Relaxed structures from a DFT study of a free-standing (110) film of 8 cation layers cut from monoclinic (P21/c) ZrO2; 1×2 cell, bare

They can include metastable forms, forms that only their symmetry keeps from distorting, and reference structures, such as a clean host or a free molecule. Many lattices were held, and may come from another functional. Learned potentials proposed many of the starting structures, and made any amorphous part.

A film (64 O and 32 Zr atoms), relaxed in r2SCAN+rVV10:
96
Lattice="5.2913 0 0 -1.6287 14.5659 0 0 0 27" pbc="T T F"
O 0.551 1.991 7.042
O 3.324 2.081 6.993
O -0.263 9.274 7.042
O 2.51 9.363 6.993
O 2.219 6.36 7.131
O 1.404 13.643 7.131
O -0.477 5.769 7.321
O -1.292 13.052 7.321
Zr 4.662 3.683 7.359
Zr 3.847 10.965 7.359
Zr 4.566 0.331 7.486
Zr 3.751 7.614 7.486
O 1.022 3.988 8.505
O 0.208 11.271 8.505
Zr 2.005 2.172 8.611
Zr 1.191 9.454 8.611
Zr 1.183 6.033 8.769
Zr 0.369 13.316 8.769
O 3.655 3.567 9.008
O 2.841 10.85 9.008
O 0.728 0.437 9.08
O -0.086 7.72 9.08
O 3.394 0.525 9.196
O 2.579 7.808 9.196
O 2.376 5.601 10.544
O 1.562 12.884 10.544
O -0.277 5.516 10.627
O -1.091 12.799 10.627
O 2.019 2.603 10.705
O 1.205 9.886 10.705
Zr 4.636 0.001 10.87
Zr 3.822 7.284 10.87
Zr 3.735 3.86 11.067
Zr 2.921 11.143 11.067
O 4.663 2.042 11.269
O 3.849 9.325 11.269
O 1.09 0.281 12.056
O 0.276 7.564 12.056
Zr 1.15 5.739 12.317
Zr 0.336 13.022 12.317
Zr 1.106 2.297 12.495
Zr 0.292 9.58 12.495
O 2.922 6.945 12.65
O 2.108 14.228 12.65
O 2.514 4.012 12.805
O -0.126 4.062 12.763
O -0.94 11.345 12.763
O 1.7 11.295 12.805
O 2.382 1.825 14.194
O 5.022 1.774 14.237
O 1.567 9.108 14.194
O 4.207 9.057 14.237
O 1.159 6.175 14.35
O 0.345 13.458 14.35
Zr 3.79 3.54 14.505
Zr 2.976 10.823 14.505
Zr 3.746 0.097 14.683
Zr 2.931 7.38 14.683
O 3.806 5.555 14.944
O 2.991 12.838 14.944
O 0.232 3.794 15.73
O -0.582 11.077 15.73
Zr 1.161 1.977 15.933
Zr 0.347 9.26 15.933
Zr 0.259 5.835 16.13
Zr -0.555 13.118 16.13
O 2.876 3.234 16.294
O 2.062 10.517 16.294
O 5.172 0.321 16.373
O 4.358 7.604 16.373
O 2.52 0.236 16.455
O 1.705 7.519 16.455
O 1.501 5.313 17.804
O 0.687 12.596 17.804
O 4.167 5.401 17.919
O 3.353 12.684 17.919
O 1.24 2.271 17.992
O 0.426 9.554 17.992
Zr 2.899 7.089 18.231
Zr 2.085 14.372 18.231
Zr 2.89 3.667 18.389
Zr 2.076 10.95 18.389
O 3.873 1.851 18.496
O 3.058 9.134 18.496
Zr 0.33 5.508 19.514
Zr -0.484 12.791 19.514
Zr 0.234 2.157 19.641
Zr -0.58 9.44 19.641
O 0.082 0.07 19.678
O -0.732 7.353 19.678
O 1.864 6.76 19.869
O 1.049 14.043 19.869
O 1.571 3.758 20.007
O 4.344 3.848 19.957
O 0.757 11.041 20.007
O 3.53 11.131 19.957
